Relaxed crystal structures

In3AlAs4 (P-43m), relaxed in HSE06:
{"group": "P-43m", "cell": {"a": 5.995}, "sites": [["In", "3c", 0, 0.5, 0.5], ["Al", "1a", 0, 0, 0], ["As", "4e", 0.2395, 0.2395, 0.2395]]}

Ga3AlBi4 (P-43m), relaxed in HSE06:
{"group": "P-43m", "cell": {"a": 6.357}, "sites": [["Ga", "3c", 0, 0.5, 0.5], ["Al", "1a", 0, 0, 0], ["Bi", "4e", 0.25, 0.25, 0.25]]}

In3AlSb4 (P-43m), relaxed in HSE06:
{"group": "P-43m", "cell": {"a": 6.447}, "sites": [["In", "3c", 0, 0.5, 0.5], ["Al", "1a", 0, 0, 0], ["Sb", "4e", 0.2415, 0.2415, 0.2415]]}

Ga3AlSb4 (P-43m), relaxed in HSE06:
{"group": "P-43m", "cell": {"a": 6.146}, "sites": [["Ga", "3c", 0, 0.5, 0.5], ["Al", "1a", 0, 0, 0], ["Sb", "4e", 0.2502, 0.2502, 0.2502]]}

GaSb (F-43m), relaxed in HSEsol:
{"group": "F-43m", "cell": {"a": 6.078}, "sites": [["Ga", "4a", 0, 0, 0], ["Sb", "4c", 0.25, 0.25, 0.25]]}

In3AlBi4 (P-43m), relaxed in HSE06:
{"group": "P-43m", "cell": {"a": 6.647}, "sites": [["In", "3c", 0, 0.5, 0.5], ["Al", "1a", 0, 0, 0], ["Bi", "4e", 0.2417, 0.2417, 0.2417]]}
